Relaxed structures from a DFT study of interstitial C at the Si core of the basal 90° Shockley partial in SiC (P63mc)

They can include metastable forms and reference structures, such as a clean host or a free molecule. Learned potentials proposed many of the starting structures, and made any amorphous part.

The defect in the dipole's cell (C449Si448, charge +2), relaxed in r2SCAN:
897
Lattice="19.5527 -20.1928 -1.5565 17.7566 20.1928 1.5522 0 0 12.3107" pbc="T T T"
Si 8.976 -2.386 -0.184
C 8.891 -5.503 -0.064
C 17.571 -17.968 -0.003
Si 19.368 -17.342 0
C 19.449 -15.45 -0.005
Si 15.939 -14.795 -0.004
Si 21.241 -14.823 -0.007
C 15.967 -12.908 -0.006
C 21.281 -12.92 -0.01
Si 14.205 -12.275 -0.011
Si 19.51 -12.288 -0.009
Si 24.852 -12.311 -0.018
C 14.203 -10.404 -0.013
C 19.52 -10.396 -0.01
C 24.866 -10.396 -0.013
Si 12.429 -9.789 -0.017
Si 17.742 -9.767 -0.011
Si 23.085 -9.755 -0.01
Si 28.434 -9.768 -0.015
C 12.413 -7.918 -0.021
C 17.722 -7.874 -0.01
C 23.082 -7.838 -0.009
C 28.446 -7.833 -0.011
Si 8.884 -7.35 -0.038
Si 14.172 -7.283 -0.013
Si 19.491 -7.242 -0.009
Si 24.864 -7.197 -0.008
Si 30.244 -7.227 -0.009
C 14.132 -5.407 -0.009
C 19.439 -5.35 -0.007
C 24.844 -5.271 -0.006
C 30.277 -5.309 -0.006
Si 10.646 -4.886 -0.019
Si 5.411 -4.81 -0.02
Si 15.876 -4.749 -0.006
Si 21.202 -4.707 -0.008
Si 32.101 -4.711 0.001
Si 26.633 -4.615 0.02
C 10.655 -3.056 -0.008
C 5.492 -2.925 -0.016
C 15.776 -2.858 0.002
C 21.086 -2.812 -0.009
C 32.19 -2.807 0.007
Si 13.989 -2.254 0.004
Si 3.793 -2.237 0.016
Si 19.259 -2.198 -0.003
Si 24.658 -2.11 -0.004
Si 30.427 -2.146 0.023
C 13.785 -0.367 0.029
C 19.04 -0.313 0.006
C 30.698 -0.256 0.028
C 35.997 -0.306 0.014
Si 0.496 0.322 0.025
C 26.614 -2.619 0.051
C 4.055 -0.345 0.078
Si 5.934 0.244 0.128
Si 11.989 0.228 0.072
Si 27.301 0.545 0.513
Si 9.405 0.204 1.204
C 8.073 -3.026 1.364
Si 25.099 0.53 1.398
C 8.965 2.095 1.415
C 20.229 -17.98 1.542
C 22.116 -15.465 1.534
C 16.805 -15.433 1.535
Si 23.918 -14.851 1.525
Si 18.586 -14.806 1.534
C 13.324 -12.882 1.53
C 18.622 -12.912 1.531
C 23.952 -12.938 1.523
Si 16.857 -12.279 1.53
Si 22.178 -12.295 1.528
C 11.549 -10.408 1.523
C 16.86 -10.398 1.528
C 22.191 -10.392 1.528
C 27.54 -10.409 1.523
Si 9.772 -9.802 1.517
Si 15.085 -9.775 1.526
Si 20.409 -9.762 1.529
Si 25.761 -9.758 1.526
C 9.766 -7.941 1.508
C 15.064 -7.894 1.525
C 20.395 -7.86 1.53
C 25.765 -7.829 1.529
Si 11.531 -7.323 1.524
Si 16.825 -7.257 1.529
Si 22.17 -7.225 1.53
Si 27.552 -7.196 1.53
C 6.258 -5.454 1.516
C 11.511 -5.464 1.529
C 16.775 -5.372 1.532
C 22.126 -5.326 1.53
C 27.564 -5.263 1.536
Si 8.031 -4.875 1.457
Si 13.243 -4.787 1.53
Si 18.528 -4.727 1.533
Si 23.897 -4.674 1.531
Si 29.396 -4.673 1.542
C 2.891 -2.87 1.546
C 13.169 -2.897 1.542
C 18.415 -2.833 1.537
C 23.795 -2.773 1.523
Si 6.374 -2.357 1.529
Si 11.397 -2.311 1.527
Si 16.609 -2.217 1.543
Si 21.941 -2.174 1.528
C 21.701 -0.291 1.524
Si 19.889 0.331 1.537
C 19.721 2.222 1.537
C 24.918 2.377 1.53
Si 5.181 2.797 1.549
Si 10.75 2.755 1.517
Si 16.147 2.822 1.545
Si 21.458 2.872 1.531
C 5.246 4.698 1.539
C 10.685 4.659 1.532
C 16.064 4.712 1.541
C 21.391 4.753 1.535
Si 7.054 5.306 1.511
Si 12.466 5.313 1.539
Si 17.831 5.357 1.539
Si 23.137 5.414 1.536
Si 28.424 5.464 1.544
C 7.076 7.23 1.528
C 12.442 7.224 1.541
C 17.796 7.251 1.54
C 23.116 7.287 1.536
C 28.424 7.321 1.54
Si 10.653 7.849 1.539
Si 16.01 7.868 1.542
Si 21.337 7.893 1.537
Si 26.649 7.921 1.535
C 10.658 9.77 1.544
C 16.007 9.763 1.545
C 21.328 9.768 1.539
C 26.643 9.777 1.531
Si 14.231 10.397 1.546
Si 19.557 10.398 1.542
Si 24.867 10.388 1.534
C 19.573 12.288 1.546
C 24.867 12.253 1.533
Si 21.349 12.901 1.542
C 21.392 14.782 1.545
C 29.472 -2.77 1.555
Si 33.134 -2.184 1.554
Si 27.69 -2.106 1.617
C 11.155 -0.422 1.593
C 1.344 -0.317 1.561
C 16.391 -0.332 1.563
C 33.355 -0.288 1.553
Si 3.153 0.303 1.575
Si 14.566 0.284 1.586
Si 35.165 0.334 1.554
Si 29.982 0.4 1.598
C 3.35 2.195 1.557
C 14.379 2.177 1.551
C 30.088 2.287 1.569
Si 31.865 2.897 1.557
Si 26.648 3.019 1.571
C 31.918 4.777 1.55
C 26.66 4.857 1.558
C 14.254 12.305 1.551
Si 16.045 12.925 1.551
C 16.1 14.821 1.556
Si 17.897 15.448 1.555
C 18.006 17.346 1.564
Si 16.26 17.99 1.566
C 6.745 -0.521 1.763
C 28.241 -0.256 1.846
C 8.277 -0.526 2.475
Si 8.809 -2.357 2.907
Si 8.883 -7.336 3.043
C 8.88 -5.478 3.02
Si 10.62 -4.83 3.049
C 26.573 -2.708 3.047
Si 24.681 -2.117 3.039
C 24.402 -0.23 2.994
Si 22.55 0.367 3.04
Si 7.94 2.718 2.974
C 7.951 4.642 3.028
C 17.578 -17.964 3.079
Si 19.371 -17.339 3.08
C 19.451 -15.447 3.074
Si 15.956 -14.776 3.074
Si 21.241 -14.821 3.072
C 15.977 -12.895 3.071
C 21.281 -12.919 3.068
Si 14.21 -12.271 3.069
Si 19.511 -12.287 3.07
Si 24.854 -12.314 3.06
C 14.206 -10.403 3.067
C 19.52 -10.395 3.069
C 24.867 -10.398 3.065
Si 12.432 -9.792 3.063
Si 17.742 -9.766 3.069
Si 23.084 -9.758 3.068
Si 28.434 -9.767 3.064
C 12.419 -7.926 3.058
C 17.722 -7.874 3.069
C 23.078 -7.844 3.069
C 28.445 -7.832 3.071
Si 14.174 -7.284 3.063
Si 19.491 -7.242 3.069
Si 24.858 -7.204 3.069
Si 30.24 -7.217 3.08
C 14.135 -5.408 3.065
C 19.44 -5.351 3.071
C 24.834 -5.288 3.067
C 30.269 -5.293 3.093
Si 5.412 -4.816 3.066
Si 15.875 -4.748 3.071
Si 21.203 -4.707 3.07
Si 32.097 -4.704 3.085
Si 26.622 -4.64 3.064
C 5.497 -2.939 3.076
C 10.576 -2.937 3.057
C 15.771 -2.855 3.079
C 21.093 -2.811 3.071
C 32.186 -2.799 3.099
Si 3.787 -2.247 3.086
Si 13.979 -2.249 3.086
Si 19.267 -2.199 3.075
Si 30.419 -2.119 3.107
C 13.697 -0.367 3.141
C 3.97 -0.349 3.118
C 19.062 -0.314 3.077
C 36.011 -0.304 3.094
C 30.788 -0.233 3.126
Si 0.512 0.321 3.106
Si 17.248 0.312 3.088
Si 32.573 0.369 3.109
C 6.065 2.132 3.072
C 11.66 2.119 3.087
C 17.068 2.204 3.08
C 22.35 2.25 3.069
C 32.713 2.257 3.093
C 27.532 2.383 3.12
Si 2.487 2.832 3.099
Si 13.449 2.781 3.09
Si 18.818 2.845 3.075
Si 24.059 2.938 3.077
Si 34.494 2.873 3.09
Si 29.295 3.01 3.093
C 13.374 4.68 3.08
C 18.737 4.731 3.075
C 24.025 4.805 3.08
C 29.297 4.852 3.083
Si 9.756 5.276 3.066
Si 15.153 5.334 3.081
Si 20.492 5.379 3.073
Si 31.073 5.442 3.086
Si 25.769 5.468 3.083
C 9.756 7.207 3.076
C 15.121 7.237 3.081
C 20.46 7.265 3.075
C 25.765 7.323 3.077
Si 7.977 7.859 3.071
Si 13.332 7.856 3.082
Si 18.679 7.88 3.078
Si 23.987 7.916 3.074
Si 29.31 7.927 3.079
C 13.333 9.763 3.085
C 18.672 9.766 3.081
C 23.982 9.777 3.074
Si 11.556 10.409 3.085
Si 16.899 10.397 3.083
Si 22.209 10.397 3.078
C 11.574 12.335 3.092
C 16.921 12.296 3.088
C 22.217 12.274 3.08
Si 13.374 12.941 3.092
Si 18.702 12.918 3.086
Si 23.991 12.873 3.072
C 13.42 14.844 3.099
C 18.757 14.808 3.091
Si 20.543 15.428 3.088
Si 15.233 15.46 3.097
C 15.337 17.361 3.105
Si 18.916 17.979 3.103
Si 5.765 0.241 3.151
Si 11.818 0.219 3.189
Si 27.797 0.585 3.384
Si 8.339 0.213 4.296
C 8.059 -3.006 4.497
C 8.793 2.081 4.505
C 20.225 -17.978 4.621
Si 22.036 -17.359 4.62
C 22.115 -15.463 4.61
C 16.804 -15.434 4.614
Si 18.585 -14.807 4.614
Si 23.917 -14.85 4.601
C 13.323 -12.884 4.608
C 18.621 -12.913 4.61
C 23.951 -12.937 4.6
Si 16.857 -12.28 4.611
Si 22.177 -12.296 4.606
C 11.549 -10.409 4.602
C 16.859 -10.398 4.609
C 22.191 -10.393 4.607
C 27.539 -10.41 4.6
Si 9.773 -9.803 4.594
Si 15.084 -9.775 4.607
Si 20.409 -9.761 4.608
Si 25.761 -9.758 4.604
C 9.766 -7.943 4.582
C 15.063 -7.892 4.605
C 20.396 -7.858 4.608
C 25.763 -7.83 4.607
Si 11.529 -7.321 4.589
Si 16.825 -7.257 4.608
Si 22.171 -7.223 4.608
Si 27.547 -7.19 4.61
C 6.259 -5.46 4.598
C 11.509 -5.458 4.582
C 16.775 -5.372 4.61
C 22.132 -5.321 4.608
C 27.54 -5.251 4.616
Si 8.023 -4.866 4.556
Si 13.249 -4.798 4.604
Si 18.528 -4.727 4.61
Si 23.907 -4.667 4.607
Si 29.346 -4.62 4.617
C 2.894 -2.864 4.627
C 13.183 -2.919 4.614
C 18.415 -2.834 4.612
C 23.825 -2.752 4.604
C 29.341 -2.626 4.625
Si 11.415 -2.365 4.627
Si 6.378 -2.298 4.612
Si 16.611 -2.218 4.616
Si 21.958 -2.171 4.605
Si 33.148 -2.179 4.627
Si 27.38 -2.108 4.627
C 16.405 -0.332 4.622
C 21.735 -0.288 4.594
C 26.814 -0.273 4.644
C 33.388 -0.286 4.638
Si 14.592 0.286 4.64
Si 19.902 0.332 4.609
Si 35.18 0.337 4.636
Si 25.094 0.415 4.596
Si 30.021 0.57 4.63
C 3.364 2.19 4.642
C 14.395 2.179 4.622
C 19.717 2.221 4.612
C 24.952 2.304 4.609
C 30.156 2.411 4.631
Si 10.68 2.683 4.6
Si 5.2 2.782 4.633
Si 16.156 2.825 4.619
Si 21.451 2.871 4.606
Si 26.648 3.019 4.619
Si 31.914 2.951 4.63
C 10.652 4.618 4.611
C 5.253 4.688 4.619
C 16.069 4.713 4.617
C 21.388 4.754 4.61
C 31.943 4.815 4.626
C 26.654 4.859 4.62
Si 7.061 5.293 4.59
Si 12.449 5.293 4.617
Si 17.834 5.358 4.615
Si 23.127 5.43 4.607
Si 28.422 5.468 4.622
C 7.078 7.222 4.606
C 12.434 7.213 4.619
C 17.798 7.252 4.617
C 23.11 7.298 4.611
C 28.423 7.326 4.619
Si 10.651 7.849 4.616
Si 16.012 7.869 4.619
Si 21.333 7.898 4.614
Si 26.648 7.93 4.614
C 10.658 9.769 4.621
C 16.008 9.764 4.622
C 21.326 9.771 4.616
C 26.643 9.783 4.609
Si 14.232 10.398 4.623
Si 19.555 10.399 4.62
Si 24.866 10.393 4.612
C 14.255 12.306 4.628
C 19.572 12.288 4.624
C 24.868 12.259 4.61
Si 16.046 12.926 4.628
Si 21.347 12.901 4.621
C 16.102 14.821 4.633
C 21.39 14.781 4.624
Si 17.899 15.449 4.632
C 18.011 17.347 4.641
Si 16.266 17.992 4.644
C 6.593 -0.402 4.693
C 1.357 -0.316 4.657
Si 3.18 0.299 4.677
C 11.024 -0.535 4.837
C 9.483 -0.555 5.515
Si 27.748 0.573 5.936
Si 8.976 -2.386 5.972
C 15.966 -12.909 6.148
C 21.281 -12.921 6.147
Si 14.204 -12.277 6.149
Si 19.51 -12.288 6.149
Si 24.852 -12.312 6.138
C 14.203 -10.406 6.146
C 19.52 -10.396 6.148
C 24.866 -10.397 6.143
Si 12.429 -9.789 6.141
Si 17.742 -9.767 6.148
Si 23.084 -9.757 6.145
Si 28.434 -9.767 6.141
C 12.413 -7.918 6.136
C 17.723 -7.874 6.147
C 23.078 -7.843 6.147
C 28.445 -7.831 6.147
Si 8.884 -7.35 6.119
Si 14.172 -7.283 6.144
Si 19.491 -7.241 6.147
Si 24.858 -7.204 6.146
Si 30.24 -7.217 6.141
C 8.891 -5.503 6.093
C 14.132 -5.407 6.147
C 19.441 -5.35 6.148
C 30.268 -5.293 6.14
Si 10.646 -4.886 6.136
Si 5.411 -4.81 6.136
Si 15.876 -4.749 6.149
Si 21.203 -4.706 6.146
C 10.654 -3.056 6.147
C 5.492 -2.925 6.14
C 21.091 -2.809 6.142
Si 19.264 -2.198 6.148
Si 30.412 -2.12 6.148
C 19.053 -0.313 6.147
C 11.687 2.12 6.143
C 22.337 2.254 6.142
C 27.524 2.381 6.134
Si 7.951 2.722 6.093
Si 24.037 2.96 6.125
C 7.955 4.645 6.128
C 24.018 4.821 6.135
Si 9.757 5.28 6.146
Si 25.764 5.475 6.146
Si 7.977 7.859 6.148
C 17.567 -17.968 6.162
Si 19.367 -17.343 6.161
C 19.448 -15.451 6.154
Si 15.937 -14.796 6.151
Si 21.241 -14.824 6.151
C 24.833 -5.287 6.151
Si 32.095 -4.703 6.151
Si 26.619 -4.638 6.169
C 15.776 -2.858 6.156
C 32.181 -2.797 6.151
C 26.568 -2.705 6.205
Si 13.988 -2.255 6.159
Si 3.793 -2.237 6.172
Si 24.667 -2.113 6.172
C 13.784 -0.367 6.182
C 4.054 -0.345 6.235
C 36.001 -0.304 6.181
C 24.342 -0.23 6.164
C 30.757 -0.23 6.158
Si 11.989 0.228 6.227
Si 0.498 0.323 6.186
Si 17.235 0.312 6.162
Si 22.519 0.367 6.151
Si 32.557 0.369 6.161
C 6.096 2.141 6.188
C 17.064 2.204 6.16
C 32.709 2.256 6.17
Si 13.462 2.793 6.153
Si 18.815 2.844 6.153
Si 34.491 2.872 6.172
Si 29.292 3.005 6.166
C 13.38 4.687 6.155
C 18.736 4.73 6.153
C 29.294 4.848 6.165
Si 15.156 5.337 6.155
Si 20.492 5.379 6.15
Si 31.072 5.44 6.163
C 9.757 7.209 6.153
C 15.122 7.239 6.157
C 20.461 7.265 6.153
C 25.763 7.328 6.151
Si 13.333 7.855 6.156
Si 18.679 7.88 6.156
Si 23.986 7.917 6.151
Si 29.31 7.926 6.159
C 13.334 9.762 6.16
C 18.672 9.766 6.159
C 23.981 9.778 6.151
Si 11.557 10.407 6.161
Si 16.899 10.397 6.162
Si 22.208 10.397 6.155
C 11.578 12.327 6.166
C 16.921 12.296 6.166
C 22.217 12.273 6.158
Si 13.375 12.94 6.168
Si 18.703 12.919 6.165
Si 23.992 12.87 6.152
C 13.424 14.843 6.174
C 18.757 14.809 6.17
Si 20.543 15.431 6.167
Si 15.235 15.46 6.174
C 15.345 17.359 6.181
Si 18.918 17.98 6.184
Si 5.933 0.244 6.283
Si 9.405 0.204 7.359
C 8.073 -3.027 7.519
C 28.227 -0.266 7.488
Si 8.031 -4.875 7.613
C 8.966 2.095 7.571
C 20.226 -17.982 7.7
C 22.115 -15.466 7.691
C 16.791 -15.443 7.691
Si 23.918 -14.852 7.681
Si 18.577 -14.812 7.691
C 13.316 -12.902 7.685
C 18.617 -12.916 7.687
C 23.951 -12.938 7.68
Si 16.851 -12.287 7.688
Si 22.177 -12.296 7.685
C 11.548 -10.414 7.68
C 16.858 -10.403 7.686
C 22.191 -10.392 7.685
C 27.54 -10.409 7.679
Si 9.773 -9.806 7.675
Si 15.084 -9.778 7.684
Si 20.409 -9.762 7.686
Si 25.761 -9.758 7.682
C 9.766 -7.943 7.664
C 15.064 -7.896 7.682
C 20.395 -7.86 7.687
C 25.765 -7.829 7.685
Si 11.531 -7.324 7.68
Si 16.825 -7.257 7.685
Si 22.17 -7.225 7.685
Si 27.551 -7.195 7.69
C 6.259 -5.455 7.672
C 11.511 -5.465 7.684
C 16.775 -5.372 7.688
C 22.126 -5.325 7.687
C 27.562 -5.259 7.696
Si 13.243 -4.787 7.685
Si 18.528 -4.726 7.687
Si 23.896 -4.673 7.685
Si 29.396 -4.674 7.693
C 2.891 -2.87 7.702
C 13.169 -2.897 7.697
C 18.415 -2.832 7.689
C 23.789 -2.772 7.688
C 29.468 -2.772 7.696
Si 6.375 -2.357 7.684
Si 11.397 -2.311 7.682
Si 16.609 -2.217 7.696
Si 21.934 -2.17 7.685
Si 33.126 -2.184 7.702
Si 27.684 -2.114 7.652
C 11.155 -0.422 7.748
C 1.344 -0.317 7.721
C 16.392 -0.331 7.712
C 21.677 -0.288 7.676
C 33.332 -0.287 7.723
Si 3.153 0.303 7.732
Si 14.567 0.284 7.738
Si 19.876 0.332 7.686
Si 35.155 0.335 7.719
Si 29.961 0.4 7.703
Si 25.009 0.569 7.715
C 3.35 2.194 7.715
C 14.379 2.177 7.705
C 19.715 2.223 7.691
C 30.081 2.282 7.696
C 24.877 2.421 7.67
Si 5.181 2.797 7.705
Si 10.75 2.755 7.672
Si 16.148 2.822 7.699
Si 21.45 2.876 7.686
Si 31.86 2.895 7.705
Si 26.621 3.04 7.661
C 5.246 4.698 7.695
C 10.685 4.659 7.687
C 16.065 4.712 7.695
C 21.389 4.756 7.689
C 31.915 4.774 7.701
C 26.653 4.87 7.677
Si 7.054 5.306 7.666
Si 12.467 5.313 7.695
Si 17.832 5.357 7.693
Si 23.133 5.42 7.687
Si 28.422 5.464 7.701
C 7.076 7.23 7.684
C 12.442 7.224 7.696
C 17.797 7.251 7.695
C 23.115 7.292 7.691
C 28.424 7.321 7.698
Si 10.653 7.849 7.694
Si 16.011 7.868 7.697
Si 21.336 7.895 7.693
Si 26.648 7.922 7.694
C 10.658 9.769 7.698
C 16.007 9.763 7.7
C 21.328 9.769 7.694
C 26.643 9.778 7.688
Si 14.231 10.397 7.701
Si 19.557 10.398 7.698
Si 24.866 10.388 7.691
C 14.255 12.305 7.706
C 19.573 12.288 7.702
C 24.867 12.253 7.689
Si 16.045 12.925 7.706
Si 21.349 12.901 7.698
C 16.101 14.821 7.712
C 21.392 14.782 7.702
Si 17.898 15.448 7.711
C 18.008 17.346 7.72
Si 16.263 17.992 7.722
C 6.745 -0.522 7.918
C 8.277 -0.526 8.63
Si 27.114 0.601 8.62
Si 8.81 -2.357 9.063
Si 7.94 2.718 9.13
C 17.56 -17.971 9.234
Si 19.361 -17.343 9.234
C 19.444 -15.451 9.229
Si 15.929 -14.802 9.229
Si 21.237 -14.823 9.227
C 15.964 -12.915 9.226
C 21.279 -12.92 9.223
Si 14.202 -12.284 9.224
Si 19.508 -12.289 9.225
Si 24.854 -12.313 9.216
C 14.204 -10.412 9.221
C 19.52 -10.397 9.224
C 24.868 -10.397 9.221
Si 12.432 -9.795 9.218
Si 17.741 -9.769 9.224
Si 23.086 -9.755 9.223
Si 28.434 -9.768 9.22
C 12.419 -7.929 9.214
C 17.722 -7.875 9.224
C 23.083 -7.837 9.224
C 28.445 -7.832 9.228
Si 8.884 -7.338 9.199
Si 14.174 -7.284 9.218
Si 19.49 -7.242 9.225
Si 24.865 -7.197 9.223
Si 30.244 -7.227 9.231
C 8.88 -5.479 9.175
C 14.135 -5.408 9.22
C 19.439 -5.35 9.227
C 24.845 -5.269 9.224
C 30.275 -5.309 9.239
Si 5.412 -4.816 9.222
Si 10.62 -4.831 9.205
Si 15.875 -4.747 9.226
Si 21.201 -4.707 9.225
Si 32.099 -4.71 9.236
Si 26.635 -4.615 9.222
C 5.498 -2.939 9.231
C 10.577 -2.937 9.212
C 15.772 -2.854 9.233
C 21.085 -2.811 9.225
C 32.183 -2.804 9.245
C 26.62 -2.601 9.212
Si 3.788 -2.247 9.242
Si 13.979 -2.248 9.241
Si 19.259 -2.196 9.229
Si 24.647 -2.096 9.209
Si 30.415 -2.149 9.24
C 19.044 -0.312 9.227
C 24.237 -0.237 9.208
Si 17.239 0.312 9.24
Si 22.462 0.363 9.224
C 6.066 2.131 9.227
C 11.66 2.119 9.242
C 17.065 2.205 9.236
C 22.332 2.254 9.229
C 27.475 2.356 9.164
Si 13.449 2.781 9.245
Si 18.814 2.847 9.231
Si 29.238 2.933 9.224
Si 34.468 2.863 9.25
Si 24.036 2.96 9.228
C 7.952 4.641 9.184
C 13.375 4.68 9.236
C 18.737 4.732 9.231
C 24.019 4.816 9.238
C 29.28 4.8 9.234
Si 9.757 5.276 9.222
Si 15.153 5.334 9.236
Si 20.492 5.38 9.23
Si 25.776 5.444 9.238
Si 31.053 5.415 9.24
C 9.756 7.207 9.231
C 15.121 7.237 9.236
C 20.461 7.266 9.231
C 25.769 7.306 9.234
Si 7.977 7.859 9.226
Si 13.332 7.856 9.237
Si 18.679 7.88 9.234
Si 23.99 7.908 9.232
Si 29.308 7.918 9.237
C 13.333 9.763 9.24
C 18.672 9.766 9.236
C 23.984 9.771 9.23
Si 11.556 10.409 9.237
Si 16.899 10.397 9.239
Si 22.21 10.394 9.233
C 11.573 12.335 9.241
C 16.921 12.296 9.243
C 22.218 12.272 9.236
Si 13.373 12.941 9.244
Si 18.702 12.918 9.242
Si 23.992 12.871 9.228
C 13.419 14.845 9.248
C 18.757 14.808 9.247
Si 20.543 15.428 9.244
Si 15.231 15.462 9.25
C 13.699 -0.367 9.295
C 3.972 -0.349 9.274
C 30.652 -0.257 9.283
C 36 -0.306 9.255
Si 5.766 0.241 9.307
Si 11.819 0.219 9.343
Si 0.506 0.32 9.264
Si 32.497 0.357 9.266
C 32.673 2.24 9.251
Si 2.486 2.83 9.256
C 15.332 17.363 9.257
Si 18.916 17.979 9.259
C 26.879 -0.012 10.332
Si 8.34 0.213 10.451
Si 9.773 -9.807 10.748
C 9.767 -7.946 10.736
Si 11.529 -7.322 10.743
C 11.509 -5.459 10.737
Si 8.023 -4.866 10.711
C 8.059 -3.006 10.653
Si 25.031 0.441 10.717
C 8.794 2.082 10.661
Si 7.062 5.292 10.746
C 20.223 -17.98 10.771
Si 22.035 -17.359 10.773
C 22.114 -15.464 10.764
C 16.793 -15.442 10.768
Si 18.578 -14.812 10.767
Si 23.917 -14.85 10.756
C 13.319 -12.899 10.764
C 18.617 -12.916 10.764
C 23.951 -12.937 10.755
Si 16.852 -12.287 10.764
Si 22.177 -12.295 10.76
C 11.549 -10.415 10.755
C 16.858 -10.403 10.762
C 22.192 -10.391 10.761
C 27.539 -10.41 10.756
Si 15.084 -9.777 10.759
Si 20.409 -9.761 10.762
Si 25.761 -9.757 10.759
C 15.063 -7.894 10.759
C 20.397 -7.858 10.763
C 25.765 -7.825 10.763
Si 16.824 -7.257 10.762
Si 22.172 -7.222 10.763
Si 27.548 -7.189 10.766
C 6.259 -5.461 10.753
C 16.774 -5.372 10.765
C 22.132 -5.321 10.764
C 27.549 -5.233 10.773
Si 13.249 -4.798 10.759
Si 18.527 -4.726 10.765
Si 23.905 -4.667 10.763
Si 29.376 -4.662 10.774
C 2.893 -2.865 10.782
C 13.184 -2.919 10.769
C 18.413 -2.833 10.768
C 23.813 -2.764 10.759
C 29.416 -2.708 10.784
Si 11.416 -2.364 10.782
Si 6.379 -2.298 10.767
Si 16.609 -2.217 10.772
Si 21.936 -2.17 10.763
Si 27.567 -2.17 10.812
Si 33.136 -2.187 10.782
C 6.594 -0.402 10.848
C 1.357 -0.318 10.81
C 16.403 -0.331 10.78
C 21.654 -0.292 10.76
C 33.339 -0.292 10.79
Si 3.18 0.298 10.832
Si 14.591 0.286 10.796
Si 19.863 0.331 10.771
Si 35.152 0.333 10.788
Si 29.845 0.415 10.833
C 3.364 2.188 10.797
C 14.394 2.179 10.778
C 19.71 2.223 10.771
C 24.93 2.312 10.757
C 30.036 2.283 10.789
Si 10.681 2.683 10.756
Si 5.201 2.782 10.788
Si 16.155 2.825 10.775
Si 21.445 2.876 10.767
Si 26.661 2.934 10.776
Si 31.833 2.887 10.786
C 10.652 4.618 10.767
C 5.253 4.688 10.775
C 16.069 4.714 10.773
C 21.387 4.756 10.769
C 26.664 4.8 10.774
C 31.904 4.766 10.781
Si 12.449 5.293 10.772
Si 17.834 5.358 10.771
Si 23.129 5.427 10.77
Si 28.422 5.433 10.778
C 7.078 7.222 10.761
C 12.434 7.213 10.774
C 17.798 7.252 10.773
C 23.112 7.295 10.77
C 28.423 7.301 10.774
Si 10.652 7.849 10.771
Si 16.012 7.869 10.774
Si 21.334 7.896 10.771
Si 26.651 7.914 10.77
C 10.658 9.77 10.775
C 16.008 9.764 10.777
C 21.327 9.769 10.772
C 26.644 9.771 10.765
Si 14.231 10.398 10.778
Si 19.556 10.398 10.776
Si 24.869 10.387 10.768
C 14.255 12.307 10.782
C 19.573 12.287 10.78
C 24.869 12.255 10.765
Si 16.045 12.926 10.783
Si 21.348 12.899 10.776
C 16.1 14.822 10.787
C 21.391 14.779 10.78
Si 17.898 15.449 10.787
C 18.006 17.348 10.796
Si 16.26 17.991 10.798
C 11.025 -0.535 10.992
C 27.969 -0.099 11.181
C 9.484 -0.555 11.67
Si 7.951 2.722 12.249
C 24.276 -0.253 12.251
Si 17.229 0.311 12.326
Si 22.485 0.359 12.281
Si 32.516 0.355 12.328
C 6.097 2.141 12.343
C 11.687 2.12 12.298
C 17.062 2.204 12.318
C 22.343 2.25 12.299
C 32.677 2.241 12.323
Si 13.461 2.793 12.309
Si 18.814 2.845 12.312
Si 24.052 2.947 12.296
Si 29.25 2.947 12.344
Si 34.471 2.864 12.323
C 7.955 4.645 12.283
C 13.379 4.687 12.311
C 18.736 4.731 12.311
C 24.024 4.806 12.3
C 29.287 4.81 12.325
Si 9.757 5.28 12.301
Si 15.156 5.337 12.311
Si 20.491 5.379 12.309
Si 25.78 5.439 12.309
Si 31.057 5.419 12.321
C 9.757 7.209 12.309
C 15.123 7.238 12.312
C 20.46 7.265 12.31
C 25.77 7.303 12.307
Si 7.977 7.859 12.303
Si 13.333 7.855 12.312
Si 18.679 7.88 12.312
Si 23.992 7.907 12.308
Si 29.309 7.918 12.311
C 13.335 9.761 12.315
C 18.672 9.766 12.314
C 23.985 9.77 12.307
Si 11.558 10.404 12.316
Si 16.898 10.397 12.317
Si 22.211 10.393 12.311
C 11.579 12.324 12.321
C 16.92 12.297 12.321
C 22.219 12.271 12.313
Si 13.375 12.938 12.323
Si 18.702 12.918 12.319
Si 23.993 12.868 12.307
C 13.424 14.841 12.328
C 18.756 14.809 12.324
Si 20.543 15.431 12.322
Si 15.234 15.46 12.329
C 15.337 17.36 12.336
Si 18.917 17.979 12.339
C 27.499 2.357 12.376
